Relaxed structures from a DFT study of (benzene)(1,3-cyclohexadiene)ruthenium adsorbed on amorphous Si3N4 with 4.3 NH2 and 4.3 NH per nm²

They can include metastable forms and reference structures, such as a clean host or a free molecule. Learned potentials proposed many of the starting structures, and made any amorphous part.

A slab (C12H42N46RuSi31), relaxed in r2SCAN+rVV10 with the first 39 atoms held:
132
Lattice="10.7284 0 0 0.5929 10.8538 0 0 0 30" pbc="T T F"
H 2.188 4.547 5
H 5.754 2.33 5.18
H 10.494 4.261 5.169
H 3.997 7.335 5.398
H 6.981 8.052 5.417
H 3.483 2.948 5.589
H 6.258 10.457 5.727
H 5.228 4.859 5.786
Si 1.007 4.577 5.898
H 1.956 8.568 6.009
H 10.335 1.802 6.179
N 3.734 6.919 6.282
Si 5.192 1.868 6.478
N 3.711 2.662 6.536
N 8.811 6.255 6.483
H 2.967 10.382 6.474
N 5.474 0.144 6.553
H 8.732 0.884 6.606
H 11.187 8.916 6.608
N 0.959 6.191 6.706
Si 7.428 7.49 6.714
N 8.138 0.096 6.828
Si 4.791 5.75 6.882
Si 2.231 7.385 6.867
N 10.335 8.554 7.019
N 1.193 3.546 7.276
Si 10.277 6.88 7.401
N 3.258 10.443 7.433
Si 10.619 2.415 7.501
N 6.178 6.616 7.522
Si 6.697 0.455 7.707
N 6.376 2.136 7.84
Si 2.889 3.427 7.774
Si 9.291 9.658 7.783
Si 8.696 4.95 7.914
N 7.897 8.588 7.904
N 9.094 3.269 7.985
N 3.942 4.813 8.137
N 2.371 7.853 8.543
Si 2.261 0.794 8.616
N 0.539 1.139 8.561
Si 3.485 9.26 8.628
Si 7.496 3.029 8.838
N 9.801 5.962 8.788
N 7.274 4.741 8.891
N 3.08 2.259 8.994
N 4.98 8.626 8.996
Si 6.638 8.918 9.039
Si 6.424 6.2 9.217
N 7.1 10.531 9.345
N 9.64 10.524 9.314
Si 3.916 5.098 9.822
N 3.427 10.558 9.808
Si 10.521 0.268 9.893
Si 1.959 7.068 10.098
N 7.03 7.594 10.104
N 5.011 6.282 10.248
N 2.288 5.346 10.261
N 7.787 2.46 10.459
Si 10.035 5.744 10.451
Si 8.423 10.338 10.512
Si 3.653 2.446 10.619
N 4.626 3.793 10.599
Si 4.706 7.944 10.611
N 0.964 9.677 10.591
N 10.525 4.111 10.824
N 11.108 7.053 10.765
N 3.035 7.994 11.133
N 4.743 1.269 11.24
N 10.475 1.351 11.27
Si 9.433 2.774 11.275
Si 4.382 10.706 11.261
Si 1.464 4.256 11.384
Si 10.639 8.578 11.426
N 8.96 8.863 11.375
Si 6.45 1.777 11.542
H 5.08 4.022 11.477
N 8.719 6.021 11.509
Si 7.917 7.51 11.549
N 2.218 2.686 11.57
N 5.257 9.275 11.593
Si 2.143 9.376 11.817
N 7.384 0.391 11.901
Si 1.266 1.395 12.222
H 8.581 5.329 12.237
N 2.947 10.832 12.314
H 5.782 9.118 12.447
H 7.845 10.668 12.72
N 6.191 2.869 12.834
N 9.008 3.203 12.909
N 0.869 8.832 12.864
N 1.616 4.941 12.95
N 7.038 7.65 13.041
H 1.284 5.878 13.13
H 6.918 3.463 13.198
H 6.368 6.923 13.265
H 8.588 2.442 13.432
H 5.381 2.77 13.423
H 9.844 3.478 13.417
H 3.191 7.14 13.476
H 1.39 4.333 13.727
H 0.977 8.221 13.665
N 0.787 1.813 13.837
H 7.627 7.799 13.852
H 10.105 6.373 14.105
H 10.715 1.285 14.163
H 1.537 1.669 14.504
C 3.392 7.228 14.536
H 3.19 9.384 14.598
H 9.768 8.604 14.656
H 3.56 5.094 14.821
C 9.892 6.487 15.174
C 3.413 8.489 15.17
H 8.945 5.95 15.342
C 3.634 6.058 15.309
C 9.761 7.97 15.546
H 0.482 4.805 15.721
C 11.002 5.842 15.982
H 8.806 8.156 16.06
Ru 1.97 7.173 16.273
C 10.901 8.375 16.468
C 3.659 8.588 16.561
H 11.039 9.448 16.583
C 3.93 6.15 16.686
H 3.621 9.553 17.05
H 4.101 5.252 17.267
C 3.898 7.414 17.323
C 0.444 6.177 17.365
C 11.134 7.575 17.636
H 0.705 5.455 18.131
H 4.064 7.489 18.391
H 0.628 7.973 18.62

A slab (C12H42N46RuSi31), relaxed in r2SCAN+rVV10 with the first 39 atoms held:
132
Lattice="10.7284 0 0 0.5929 10.8538 0 0 0 30" pbc="T T F"
H 2.188 4.547 5
H 5.754 2.33 5.18
H 10.494 4.261 5.169
H 3.997 7.335 5.398
H 6.981 8.052 5.417
H 3.483 2.948 5.589
H 6.258 10.457 5.727
H 5.228 4.859 5.786
Si 1.007 4.577 5.898
H 1.956 8.568 6.009
H 10.335 1.802 6.179
N 3.734 6.919 6.282
Si 5.192 1.868 6.478
N 3.711 2.662 6.536
N 8.811 6.255 6.483
H 2.967 10.382 6.474
N 5.474 0.144 6.553
H 8.732 0.884 6.606
H 11.187 8.916 6.608
N 0.959 6.191 6.706
Si 7.428 7.49 6.714
N 8.138 0.096 6.828
Si 4.791 5.75 6.882
Si 2.231 7.385 6.867
N 10.335 8.554 7.019
N 1.193 3.546 7.276
Si 10.277 6.88 7.401
N 3.258 10.443 7.433
Si 10.619 2.415 7.501
N 6.178 6.616 7.522
Si 6.697 0.455 7.707
N 6.376 2.136 7.84
Si 2.889 3.427 7.774
Si 9.291 9.658 7.783
Si 8.696 4.95 7.914
N 7.897 8.588 7.904
N 9.094 3.269 7.985
N 3.942 4.813 8.137
N 2.371 7.853 8.543
Si 2.262 0.795 8.616
N 0.54 1.138 8.561
Si 3.485 9.26 8.628
Si 7.496 3.03 8.838
N 9.799 5.965 8.788
N 7.274 4.741 8.893
N 3.078 2.261 8.997
N 4.981 8.627 8.994
Si 6.639 8.919 9.039
Si 6.424 6.2 9.217
N 7.101 10.531 9.345
N 9.641 10.525 9.313
Si 3.916 5.097 9.822
N 3.428 10.558 9.808
Si 10.522 0.27 9.894
Si 1.962 7.067 10.098
N 7.028 7.594 10.107
N 5.011 6.282 10.248
N 2.289 5.345 10.264
N 7.786 2.46 10.458
Si 10.036 5.746 10.45
Si 8.425 10.338 10.511
Si 3.652 2.448 10.622
N 4.629 3.794 10.599
Si 4.709 7.945 10.609
N 0.963 9.681 10.596
N 10.524 4.112 10.816
N 11.111 7.053 10.764
N 3.037 7.998 11.128
N 4.744 1.27 11.241
N 10.477 1.355 11.269
Si 9.434 2.775 11.272
Si 4.383 10.707 11.261
Si 1.458 4.258 11.387
Si 10.642 8.577 11.427
N 8.964 8.862 11.371
Si 6.452 1.776 11.542
H 5.085 4.022 11.476
N 8.728 6.027 11.518
N 2.221 2.693 11.579
Si 7.919 7.512 11.551
N 5.256 9.275 11.594
Si 2.146 9.377 11.817
N 7.384 0.389 11.9
Si 1.266 1.397 12.226
H 8.578 5.325 12.234
N 2.948 10.835 12.313
H 5.798 9.127 12.44
H 7.852 10.669 12.722
N 6.194 2.868 12.834
N 9.012 3.21 12.904
N 0.878 8.821 12.866
N 1.583 4.944 12.955
N 7.041 7.659 13.043
H 1.207 5.861 13.149
H 6.92 3.465 13.196
H 3.257 6.993 13.338
H 6.335 6.962 13.255
H 8.592 2.454 13.434
H 5.389 2.762 13.429
H 9.85 3.487 13.406
H 1.002 8.187 13.645
H 1.442 4.325 13.74
N 0.783 1.808 13.838
H 7.635 7.763 13.857
H 10.701 1.293 14.159
C 3.624 7.063 14.353
H 1.525 1.661 14.513
H 10.146 6.995 14.465
H 3.43 9.229 14.484
H 3.825 4.934 14.57
C 3.737 8.327 15.003
C 3.974 5.893 15.053
H 10.624 4.854 15.153
C 10.182 6.943 15.56
H 11.163 8.917 15.686
H 9.182 7.247 15.908
C 10.499 5.513 16.015
C 0.496 7.91 16.092
Ru 2.476 7.011 16.276
C 4.236 8.415 16.32
C 4.427 5.969 16.396
H 9.666 5.095 16.597
H 4.311 9.379 16.808
H 4.641 5.063 16.949
C 1.036 5.499 16.852
C 4.547 7.231 17.032
H 1.426 4.506 17.07
C 0.906 7.81 17.462
C 1.201 6.481 17.884
H 4.88 7.286 18.061
H 1.084 8.666 18.103
H 1.617 6.273 18.864

A slab (C12H42N46RuSi31), relaxed in r2SCAN+rVV10 with the first 39 atoms held:
132
Lattice="10.7284 0 0 0.5929 10.8538 0 0 0 30" pbc="T T F"
H 2.188 4.547 5
H 5.754 2.33 5.18
H 10.494 4.261 5.169
H 3.997 7.335 5.398
H 6.981 8.052 5.417
H 3.483 2.948 5.589
H 6.258 10.457 5.727
H 5.228 4.859 5.786
Si 1.007 4.577 5.898
H 1.956 8.568 6.009
H 10.335 1.802 6.179
N 3.734 6.919 6.282
Si 5.192 1.868 6.478
N 3.711 2.662 6.536
N 8.811 6.255 6.483
H 2.967 10.382 6.474
N 5.474 0.144 6.553
H 8.732 0.884 6.606
H 11.187 8.916 6.608
N 0.959 6.191 6.706
Si 7.428 7.49 6.714
N 8.138 0.096 6.828
Si 4.791 5.75 6.882
Si 2.231 7.385 6.867
N 10.335 8.554 7.019
N 1.193 3.546 7.276
Si 10.277 6.88 7.401
N 3.258 10.443 7.433
Si 10.619 2.415 7.501
N 6.178 6.616 7.522
Si 6.697 0.455 7.707
N 6.376 2.136 7.84
Si 2.889 3.427 7.774
Si 9.291 9.658 7.783
Si 8.696 4.95 7.914
N 7.897 8.588 7.904
N 9.094 3.269 7.985
N 3.942 4.813 8.137
N 2.371 7.853 8.543
Si 2.264 0.796 8.617
N 0.543 1.139 8.56
Si 3.485 9.261 8.63
Si 7.498 3.027 8.839
N 9.791 5.974 8.782
N 7.277 4.741 8.898
N 3.08 2.262 8.999
N 4.982 8.626 8.992
Si 6.639 8.921 9.038
Si 6.424 6.199 9.216
N 7.105 10.532 9.345
N 9.65 10.527 9.313
Si 3.924 5.086 9.827
N 3.43 10.559 9.81
Si 10.532 0.271 9.902
Si 1.967 7.06 10.099
N 7.022 7.596 10.11
N 5.012 6.279 10.246
N 2.303 5.336 10.296
Si 10.029 5.745 10.435
N 7.793 2.451 10.458
Si 8.433 10.335 10.508
Si 3.656 2.447 10.627
N 4.644 3.785 10.601
Si 4.715 7.943 10.606
N 0.962 9.675 10.603
N 10.507 4.104 10.757
N 0.385 7.041 10.758
N 3.041 7.992 11.125
N 4.743 1.266 11.25
N 10.503 1.356 11.276
Si 9.448 2.76 11.265
Si 4.381 10.702 11.269
Si 1.417 4.23 11.366
Si 10.645 8.566 11.423
N 8.97 8.856 11.363
Si 6.46 1.766 11.543
H 5.11 4.004 11.478
N 8.738 6.032 11.521
Si 7.921 7.515 11.549
N 2.222 2.703 11.581
N 5.257 9.271 11.593
Si 2.145 9.362 11.82
N 7.391 0.378 11.899
H 8.513 5.304 12.188
Si 1.301 1.392 12.276
N 2.946 10.811 12.32
H 5.816 9.128 12.428
H 7.882 10.667 12.729
N 6.22 2.878 12.828
N 9.075 3.231 12.901
N 0.881 8.789 12.87
N 1.223 4.803 12.986
N 7.054 7.666 13.044
H 0.892 5.752 13.106
H 3.322 6.622 13.097
H 7.022 3.365 13.206
H 9.85 3.771 13.281
H 6.346 6.974 13.267
H 8.868 2.464 13.53
H 5.512 2.657 13.511
H 1.02 8.105 13.603
H 1.958 4.631 13.659
N 1.016 1.685 13.938
H 7.651 7.777 13.854
C 3.81 6.662 14.062
H 0.479 2.483 14.238
H 4.093 4.524 14.225
H 3.631 8.826 14.25
H 0.804 0.87 14.495
C 4.259 5.485 14.698
H 10.403 6.724 14.693
C 3.999 7.916 14.713
H 10.857 4.547 15.25
C 10.559 6.628 15.774
H 0.886 8.566 15.867
C 4.876 5.545 15.973
C 4.659 7.991 15.957
C 10.871 5.174 16.144
Ru 2.914 6.582 16.108
H 9.616 6.957 16.238
C 0.961 7.538 16.217
H 4.786 8.95 16.444
H 5.167 4.632 16.477
C 5.057 6.8 16.611
H 10.108 4.772 16.824
C 1.507 5.079 16.801
H 1.889 4.066 16.916
C 1.534 7.361 17.519
H 5.51 6.844 17.594
C 1.839 6.006 17.842
H 1.821 8.18 18.169
H 2.369 5.742 18.75

A slab (C12H42N46RuSi31), relaxed in r2SCAN+rVV10 with the first 39 atoms held:
132
Lattice="10.7284 0 0 0.5929 10.8538 0 0 0 30" pbc="T T F"
H 2.188 4.547 5
H 5.754 2.33 5.18
H 10.494 4.261 5.169
H 3.997 7.335 5.398
H 6.981 8.052 5.417
H 3.483 2.948 5.589
H 6.258 10.457 5.727
H 5.228 4.859 5.786
Si 1.007 4.577 5.898
H 1.956 8.568 6.009
H 10.335 1.802 6.179
N 3.734 6.919 6.282
Si 5.192 1.868 6.478
N 3.711 2.662 6.536
N 8.811 6.255 6.483
H 2.967 10.382 6.474
N 5.474 0.144 6.553
H 8.732 0.884 6.606
H 11.187 8.916 6.608
N 0.959 6.191 6.706
Si 7.428 7.49 6.714
N 8.138 0.096 6.828
Si 4.791 5.75 6.882
Si 2.231 7.385 6.867
N 10.335 8.554 7.019
N 1.193 3.546 7.276
Si 10.277 6.88 7.401
N 3.258 10.443 7.433
Si 10.619 2.415 7.501
N 6.178 6.616 7.522
Si 6.697 0.455 7.707
N 6.376 2.136 7.84
Si 2.889 3.427 7.774
Si 9.291 9.658 7.783
Si 8.696 4.95 7.914
N 7.897 8.588 7.904
N 9.094 3.269 7.985
N 3.942 4.813 8.137
N 2.371 7.853 8.543
Si 2.262 0.794 8.616
N 0.54 1.14 8.561
Si 3.484 9.26 8.629
Si 7.496 3.029 8.838
N 9.804 5.958 8.787
N 7.274 4.74 8.892
N 3.08 2.259 8.994
N 4.978 8.625 8.998
Si 6.637 8.917 9.038
Si 6.422 6.199 9.216
N 7.097 10.531 9.343
N 9.638 10.527 9.314
Si 3.916 5.098 9.822
N 3.428 10.558 9.809
Si 10.521 0.27 9.892
Si 1.96 7.069 10.1
N 7.03 7.591 10.099
N 5.011 6.282 10.25
N 2.289 5.347 10.261
N 7.787 2.459 10.46
Si 10.04 5.743 10.45
Si 8.419 10.341 10.509
Si 3.653 2.444 10.619
N 4.627 3.792 10.598
Si 4.702 7.944 10.614
N 0.968 9.678 10.582
N 10.531 4.113 10.836
N 11.107 7.057 10.76
N 3.032 7.991 11.144
N 4.742 1.268 11.241
N 10.475 1.351 11.271
Si 9.434 2.773 11.278
Si 4.38 10.704 11.264
Si 1.472 4.258 11.39
Si 10.633 8.585 11.411
N 8.954 8.863 11.367
Si 6.449 1.777 11.544
H 5.077 4.024 11.477
N 8.725 6.024 11.508
Si 7.914 7.508 11.543
N 2.219 2.685 11.571
N 5.26 9.274 11.592
Si 2.138 9.374 11.822
N 7.383 0.391 11.901
Si 1.266 1.395 12.223
H 8.56 5.316 12.216
N 2.943 10.83 12.317
H 5.776 9.12 12.452
H 7.839 10.665 12.718
N 6.19 2.863 12.839
N 9 3.207 12.907
N 1.648 4.961 12.95
N 0.848 8.844 12.855
N 7.026 7.628 13.035
H 1.362 5.92 13.089
H 6.908 3.471 13.197
H 6.343 6.898 13.208
H 8.572 2.452 13.432
H 5.364 2.787 13.409
H 9.83 3.487 13.42
H 1.368 4.391 13.737
H 0.921 8.229 13.657
N 0.787 1.828 13.833
H 10.122 6.454 13.85
H 7.625 7.69 13.852
H 3.119 7.211 14.013
H 10.718 1.302 14.171
H 1.539 1.71 14.502
C 10.026 6.585 14.924
H 9.715 8.763 14.911
H 2.603 9.441 15.042
C 2.916 7.293 15.076
H 3.05 5.163 15.405
H 10.625 4.599 15.478
C 9.775 7.861 15.514
C 2.629 8.55 15.66
C 10.243 5.538 15.877
C 2.89 6.126 15.874
Ru 0.94 7.141 16.169
H 8.388 4.889 16.753
C 9.774 7.842 16.945
C 2.322 8.627 17.038
C 9.318 5.385 17.067
C 2.638 6.212 17.272
H 9.779 8.813 17.436
H 2.045 9.578 17.476
C 9.025 6.755 17.691
H 7.948 6.971 17.676
H 9.786 4.721 17.799
H 2.61 5.314 17.875
C 2.356 7.46 17.854
H 9.326 6.771 18.741
H 2.109 7.527 18.906
